Relaxed structures from a DFT study of Mn on Cu's site at the coherent twin boundary on (111) in Cu (Fm-3m)

They can include metastable forms and reference structures, such as a clean host or a free molecule. Learned potentials proposed many of the starting structures, and made any amorphous part.

A guest at one site (Cu191Mn, net moment 4.2 μB), relaxed in r2SCAN:
192
Lattice="7.5852 -4.3793 0 0 8.7586 0 0 0 33.0426" pbc="T T T"
Cu 5.064 -2.924 2.062
Cu 1.279 -0.739 2.089
Cu 3.799 -0.735 2.066
Cu 6.322 -0.721 2.066
Cu 0 1.477 2.089
Cu 2.521 1.456 2.062
Cu 5.049 1.457 2.066
Cu 3.786 3.644 2.066
Cu 6.306 3.641 2.089
Cu 1.263 3.658 2.066
Cu 0 5.847 2.062
Cu 2.536 5.836 2.066
Cu 6.321 -3.649 4.139
Cu 2.537 -1.465 4.141
Cu 5.06 -1.461 4.13
Cu 1.264 0.73 4.139
Cu 3.79 0.727 4.13
Cu 6.32 0.734 4.13
Cu 0 2.93 4.141
Cu 2.525 2.918 4.13
Cu 5.048 2.915 4.141
Cu 1.265 5.113 4.13
Cu 3.795 5.107 4.13
Cu 0 7.299 4.139
Cu 3.797 -2.192 6.198
Cu 6.322 -2.189 6.196
Cu 0 0 6.2
Cu 2.529 -0.001 6.196
Cu 5.057 0 6.193
Cu 1.264 2.19 6.196
Cu 3.789 2.187 6.198
Cu 6.32 2.19 6.196
Cu 0 4.384 6.198
Cu 2.528 4.379 6.193
Cu 5.056 4.378 6.196
Cu 1.265 6.569 6.196
Cu 5.058 -2.92 8.264
Cu 1.265 -0.73 8.264
Cu 3.793 -0.73 8.262
Cu 6.321 -0.73 8.262
Cu 0 1.46 8.264
Cu 2.527 1.459 8.264
Cu 5.057 1.46 8.262
Cu 1.264 3.65 8.262
Cu 3.793 3.649 8.262
Cu 6.32 3.649 8.264
Cu 0 5.841 8.264
Cu 2.529 5.839 8.262
Cu 3.793 -2.19 10.33
Cu 6.321 -2.189 10.331
Cu 0 0 10.33
Cu 2.528 0 10.331
Cu 5.057 0 10.329
Cu 1.264 2.19 10.331
Cu 3.792 2.19 10.33
Cu 6.321 2.19 10.331
Cu 0 4.379 10.33
Cu 2.528 4.379 10.329
Cu 5.057 4.379 10.331
Cu 1.265 6.569 10.331
Cu 6.321 -3.649 12.391
Cu 2.528 -1.46 12.392
Cu 5.057 -1.46 12.391
Cu 1.264 0.73 12.391
Cu 3.793 0.73 12.391
Cu 6.321 0.73 12.391
Cu 0 2.92 12.392
Cu 2.528 2.92 12.391
Cu 5.057 2.919 12.392
Cu 1.264 5.109 12.391
Cu 3.792 5.109 12.391
Cu 0 7.299 12.391
Cu 5.057 -2.92 14.453
Cu 1.264 -0.73 14.454
Cu 3.793 -0.73 14.454
Cu 6.321 -0.73 14.454
Cu 0 1.46 14.454
Cu 2.528 1.46 14.453
Cu 5.057 1.46 14.454
Cu 1.264 3.65 14.454
Cu 3.792 3.649 14.454
Cu 6.321 3.649 14.454
Cu 0 5.839 14.453
Cu 2.528 5.839 14.454
Cu 3.793 -2.19 16.516
Cu 6.321 -2.19 16.516
Cu 0 0 16.516
Cu 2.528 0 16.516
Cu 5.057 0 16.516
Cu 1.264 2.19 16.516
Cu 3.793 2.19 16.516
Cu 6.321 2.19 16.516
Cu 0 4.379 16.516
Cu 2.528 4.379 16.516
Cu 5.057 4.379 16.516
Cu 1.264 6.569 16.516
Cu 6.321 -3.649 18.578
Cu 2.528 -1.46 18.578
Cu 5.057 -1.46 18.578
Cu 1.264 0.73 18.578
Cu 3.793 0.73 18.578
Cu 6.321 0.73 18.578
Cu 0 2.919 18.578
Cu 2.528 2.92 18.578
Cu 5.057 2.92 18.578
Cu 1.264 5.109 18.578
Cu 3.792 5.109 18.578
Cu 0 7.299 18.578
Cu 5.057 -2.919 20.639
Cu 1.264 -0.73 20.64
Cu 3.793 -0.73 20.64
Cu 6.321 -0.73 20.64
Cu 0 1.46 20.64
Cu 2.528 1.46 20.639
Cu 5.057 1.46 20.64
Cu 1.264 3.649 20.64
Cu 3.792 3.65 20.64
Cu 6.321 3.649 20.64
Cu 0 5.839 20.639
Cu 2.528 5.839 20.64
Cu 3.792 -2.19 22.701
Cu 6.321 -2.19 22.701
Cu 0 0 22.702
Cu 2.528 0 22.701
Cu 5.057 0 22.703
Cu 1.265 2.189 22.701
Cu 3.793 2.19 22.701
Cu 6.321 2.189 22.701
Cu 0 4.379 22.701
Cu 2.528 4.379 22.703
Cu 5.057 4.38 22.701
Cu 1.264 6.569 22.701
Cu 6.32 -3.649 24.768
Cu 2.527 -1.459 24.767
Cu 5.057 -1.46 24.769
Cu 1.265 0.73 24.768
Cu 3.793 0.73 24.769
Cu 6.321 0.73 24.769
Cu 0 2.918 24.767
Cu 2.529 2.919 24.769
Cu 5.058 2.92 24.767
Cu 1.264 5.109 24.769
Cu 3.793 5.109 24.769
Cu 0 7.298 24.768
Cu 3.789 -2.187 26.834
Cu 6.32 -2.19 26.835
Cu 0 0 26.832
Cu 2.529 0.001 26.835
Cu 5.057 0 26.838
Cu 1.265 2.19 26.835
Cu 3.797 2.192 26.834
Cu 6.322 2.189 26.835
Cu 0 4.375 26.834
Cu 2.528 4.379 26.838
Cu 5.056 4.38 26.835
Cu 1.264 6.568 26.835
Cu 5.048 -2.915 28.89
Cu 1.264 -0.73 28.892
Cu 3.79 -0.727 28.902
Cu 6.32 -0.734 28.902
Cu 0 1.46 28.892
Cu 2.537 1.465 28.89
Cu 5.06 1.461 28.902
Cu 1.265 3.646 28.902
Cu 6.321 3.649 28.892
Cu 3.795 3.652 28.902
Cu 0 5.829 28.89
Cu 2.525 5.84 28.902
Cu 6.306 -3.641 30.942
Cu 1.279 0.739 30.942
Cu 0 7.281 30.942
Cu 2.521 -1.456 30.969
Cu 5.049 -1.457 30.965
Cu 3.799 0.735 30.965
Cu 6.322 0.721 30.965
Cu 0 2.912 30.969
Cu 2.536 2.923 30.965
Cu 5.064 2.924 30.969
Cu 1.263 5.101 30.965
Cu 3.786 5.114 30.965
Cu 3.793 -2.19 33.037
Cu 6.308 -2.167 33.037
Mn 0 0 33.037
Cu 2.555 0 33.037
Cu 5.057 0 33.037
Cu 1.277 2.213 33.037
Cu 3.793 2.19 33.037
Cu 6.308 2.167 33.037
Cu 0 4.379 33.037
Cu 2.528 4.379 33.037
Cu 5.03 4.379 33.037
Cu 1.277 6.546 33.037
